Relaxed structures from a DFT study of the etch step (*N)SiF3 + H2O(g) → *NH + SiF3(OH)(g) (H2O breaking the last Si-N back bond; once the site has reacted with 2 HF) on amorphous Si3N4 with 4.3 F and 4.3 NH per nm²

They can include metastable forms, forms that only their symmetry keeps from distorting, and reference structures, such as a clean host or a free molecule. Many lattices were held, and may come from another functional. Learned potentials proposed many of the starting structures, and made any amorphous part.

A slab (4 F, 21 H, 41 N and 30 Si atoms), relaxed in r2SCAN+rVV10 with the first 39 atoms held:
96
Lattice="10.7284 0 0 0.5929 10.8538 0 0 0 25" pbc="T T F"
H 2.188 4.547 6
H 5.754 2.33 6.18
H 10.494 4.261 6.169
H 3.997 7.335 6.398
H 6.981 8.052 6.418
H 3.483 2.948 6.589
H 6.258 10.457 6.727
H 5.228 4.859 6.786
Si 1.007 4.577 6.898
H 1.956 8.568 7.009
H 10.335 1.802 7.179
N 3.734 6.919 7.282
Si 5.192 1.868 7.478
N 3.711 2.662 7.536
N 8.811 6.255 7.483
H 2.967 10.382 7.474
N 5.474 0.144 7.553
H 8.732 0.884 7.606
H 11.187 8.916 7.608
N 0.959 6.191 7.706
Si 7.428 7.49 7.714
N 8.138 0.096 7.828
Si 4.791 5.75 7.882
Si 2.231 7.385 7.867
N 10.335 8.554 8.019
N 1.193 3.546 8.275
Si 10.277 6.88 8.401
N 3.258 10.443 8.433
Si 10.619 2.415 8.501
N 6.178 6.616 8.522
Si 6.697 0.455 8.707
N 6.376 2.136 8.839
Si 2.889 3.427 8.774
Si 9.291 9.658 8.783
Si 8.696 4.95 8.914
N 7.897 8.588 8.904
N 9.094 3.269 8.985
N 3.942 4.813 9.137
N 2.371 7.853 9.543
N 0.534 1.153 9.604
Si 3.491 9.264 9.643
Si 2.255 0.79 9.655
Si 7.464 3.05 9.804
N 9.793 5.97 9.785
N 7.271 4.746 9.861
N 3.054 2.279 10.024
N 4.993 8.63 10.007
Si 6.658 8.91 10.049
Si 6.441 6.198 10.201
N 9.684 10.425 10.318
N 7.124 10.532 10.347
Si 3.945 5.077 10.827
Si 10.512 0.278 10.935
N 3.429 10.557 10.855
N 7.124 7.549 11.041
Si 1.973 7.064 11.099
N 5.036 6.273 11.232
N 2.308 5.336 11.282
N 7.683 2.534 11.426
Si 10.031 5.795 11.444
Si 8.449 10.322 11.521
Si 3.684 2.445 11.626
N 4.718 3.771 11.578
Si 4.701 7.913 11.601
N 11.11 7.105 11.716
N 10.485 4.135 11.78
N 0.991 9.796 11.813
N 3.052 7.964 12.136
N 4.752 1.247 12.229
N 10.174 1.408 12.182
Si 9.31 2.864 12.19
Si 1.407 4.239 12.319
Si 4.473 10.623 12.269
N 8.969 8.872 12.434
Si 6.448 1.759 12.487
H 5.068 4.07 12.484
N 8.738 6.033 12.542
Si 7.934 7.513 12.511
Si 10.664 8.591 12.496
N 5.438 9.194 12.511
N 2.296 2.79 12.598
N 7.386 0.406 12.878
Si 2.202 9.282 12.964
H 10.188 0.97 13.096
H 8.725 5.449 13.369
H 5.535 9.041 13.511
H 2.415 2.657 13.598
N 3.336 10.408 13.577
F 6.276 2.746 13.733
F 8.933 3.169 13.716
H 7.937 10.749 13.748
F 1.328 4.903 13.783
F 7.049 7.518 13.846
N 0.905 8.681 13.949
H 2.329 0.335 14.07
H 1.008 7.904 14.59
